Relaxed surfaces of SrMo4O8 (P-1)

Miller indices refer to the conventional cell with roughly a = 5.8 Å, b = 5.7 Å, c = 6.5 Å, alpha = 77.3°, beta = 77.3°, gamma = 60.0°. A slab's termination, or an adsorbate's site, needn't be the most stable one. Unless it was free, the lattice is the bulk crystal's, which may come from another functional.

A (10-1) slab (16 Mo, 32 O and 4 Sr atoms), relaxed in r2SCAN:
52
Lattice="5.7532 0 0 -1.2768 9.0105 0 0 0 28.0419" pbc="T T F"
O -0.406 3.462 7.127
O 2.401 3.142 7.176
O 2.539 0.621 7.394
Mo 0.793 1.832 7.455
Mo 4.063 1.915 7.468
O 5.355 0.319 7.611
Sr 2.443 7.605 8.19
O 3.816 5.423 8.562
O 1.028 5.554 8.57
Mo 2.355 4.06 9.078
Mo -0.391 4.171 9.08
O 3.931 2.578 9.231
O 0.937 2.488 9.273
Mo 3.818 5.408 10.645
O -0.465 6.885 10.633
O 2.476 7.025 10.554
Mo 1.068 5.497 10.661
O 2.406 3.995 11.145
O -0.404 4.143 11.165
Sr 0.901 2.054 11.759
O 5.194 0.011 12.112
O 0.977 8.935 12.127
O 1.046 6.15 12.62
Mo -0.478 7.541 12.594
Mo 2.489 7.632 12.593
O 3.824 6.041 12.658
O 0.869 1.421 14.14
O 3.647 1.311 14.178
Mo 0.927 8.84 14.205
Mo 3.895 8.93 14.205
O -0.501 7.45 14.686
O 2.439 7.537 14.671
Sr 3.793 5.407 15.039
O 5.097 3.318 15.634
O 2.287 3.466 15.653
Mo 3.626 1.964 16.138
O 2.217 0.436 16.245
O 5.158 0.576 16.165
Mo 0.875 2.054 16.154
O 3.756 4.973 17.525
O 0.762 4.883 17.568
Mo 5.084 3.29 17.718
Mo 2.338 3.401 17.72
O 3.665 1.907 18.228
O 0.877 2.038 18.236
Sr 0.973 8.867 18.608
O -0.662 7.142 19.188
Mo 0.63 5.546 19.331
Mo 3.9 5.629 19.343
O 2.154 6.84 19.404
O 2.292 4.319 19.622
O 5.099 3.999 19.671

A (001) slab (8 Mo, 16 O and 2 Sr atoms), relaxed in r2SCAN with the first 9 atoms held:
26
Lattice="5.6956 0 0 2.8757 4.9829 0 0 0 26.4584" pbc="T T F"
Mo 6.203 3.805 10.787
Mo 4.854 1.363 10.853
Mo 2.368 1.177 11.017
Mo 3.717 3.619 10.951
O 7.803 4.558 11.86
O 6.433 2.124 11.984
O 4.979 4.575 12.283
O 3.607 2.11 12.355
Sr 5.302 2.846 14.103
Sr 3.274 2.135 7.92
O 4.945 2.897 9.416
O 3.585 0.409 9.496
O 2.124 2.877 9.786
O 0.76 0.427 9.913
O 5.554 1.053 15.863
O 6.979 3.521 15.863
O 4.129 3.54 16.215
O 2.685 1.052 16.267
Mo 6.779 1.992 17.235
Mo 8.202 4.492 17.192
Mo 4.259 1.796 17.33
Mo 5.7 4.295 17.329
O 1.201 0.248 18.231
O 2.651 2.76 18.231
O 4.024 0.276 18.61
O 5.44 2.782 18.617

A (20-1) slab (24 Mo, 48 O and 6 Sr atoms), relaxed in r2SCAN with the first 26 atoms held:
78
Lattice="5.7532 0 0 0.3527 14.9668 0 0 0 26.2958" pbc="T T F"
O 1.104 14.381 11.921
Mo 2.273 7.904 11.956
Mo 5.237 7.988 11.967
O 3.898 14.26 11.96
O 0.698 2.23 12.056
O 3.63 2.314 12.056
Sr 5.115 4.38 12.093
O 0.846 6.445 12.129
O 3.778 6.53 12.13
Mo 4.993 0.772 12.219
Mo 2.204 0.855 12.229
O 0.931 9.467 12.226
O 3.725 9.346 12.264
O 5.228 8.174 14.032
Mo 0.643 1.697 14.066
Mo 3.607 1.781 14.077
O 2.268 8.053 14.07
O 4.97 0.238 14.24
O 2.149 0.323 14.24
O 5.175 10.99 14.166
O 2.353 11.074 14.167
Sr 3.838 13.14 14.203
O 5.055 3.26 14.336
Mo 3.716 9.531 14.329
Mo 0.927 9.615 14.34
O 2.095 3.139 14.375
O 3.985 12.016 7.526
O 0.961 4.031 7.615
O 1.025 11.892 7.707
O 1.112 14.614 7.722
O 3.776 3.678 7.776
O 3.895 14.666 7.794
Sr 2.123 1.905 7.957
Mo 4.982 5.206 7.958
Mo 2.506 5.264 8.017
Mo 2.505 13.148 8.037
O 0.855 6.535 8.051
O 3.784 6.854 8.062
Mo 5.378 13.274 8.059
O 5.139 5.415 9.884
O 2.384 5.478 9.896
O 2.278 8.424 9.937
Sr 0.951 10.573 9.91
Mo 1.152 14.23 9.864
Mo 3.85 14.184 9.861
O 5.234 8.522 9.951
O 2.49 12.597 9.959
O 5.386 12.763 9.988
O 5.007 0.595 10.146
O 2.18 0.801 10.105
Mo 0.828 6.967 10.109
Mo 3.797 7.076 10.123
O 3.593 1.958 16.149
O 0.667 1.752 16.191
Mo 5.156 10.443 16.172
Mo 2.371 10.553 16.186
O 3.566 4.757 16.308
O 0.71 4.923 16.337
O 3.719 8.998 16.344
Mo 2.048 3.289 16.432
Mo 5.102 3.336 16.435
Sr 2.249 6.946 16.386
O 0.922 9.095 16.359
O 0.815 12.042 16.399
O 3.814 12.104 16.412
Mo 3.575 4.245 18.236
O 5.168 10.665 18.233
O 2.344 10.984 18.245
Sr 0.723 0.648 18.339
Mo 0.695 4.372 18.259
Mo 0.694 12.255 18.279
Mo 3.971 12.314 18.337
O 5.058 2.854 18.501
O 5.177 13.842 18.52
O 2.088 2.906 18.574
O 2.174 5.628 18.589
O 2.238 13.488 18.681
O 4.968 5.503 18.769
